Relaxed surfaces of Zr2InN (P63/mmc)

Miller indices refer to the conventional cell with roughly a = 3.3 Å, c = 14.9 Å. A slab's termination, or an adsorbate's site, needn't be the most stable one. Unless it was free, the lattice is the bulk crystal's, which may come from another functional.

A (0001) slab with O added as an adsorbate (In6N6OZr12), relaxed in r2SCAN with the first 15 atoms held:
25
Lattice="0 5.6979 0 -4.9345 2.8489 0 0 0 27.4383" pbc="T T F"
In -3.29 1.899 6.211
In 0 1.899 6.211
In -1.645 4.748 6.211
Zr -1.645 0.95 8.715
Zr -3.29 3.799 8.715
Zr 0 3.799 8.715
N 0 0 9.979
N -1.645 2.849 9.979
N -3.29 5.698 9.979
Zr -3.29 1.899 11.231
Zr 0 1.899 11.231
Zr -1.645 4.748 11.231
In -1.645 0.95 13.708
In -3.29 3.799 13.708
In 0 3.799 13.708
Zr -3.292 1.901 16.151
Zr -0.002 1.9 16.206
Zr -1.647 4.749 16.206
N -4.916 2.838 17.445
N -1.669 2.838 17.444
N -3.292 5.725 17.444
Zr -1.721 0.993 18.708
Zr -3.292 3.715 18.709
Zr -4.863 6.691 18.709
O -3.291 1.9 19.773
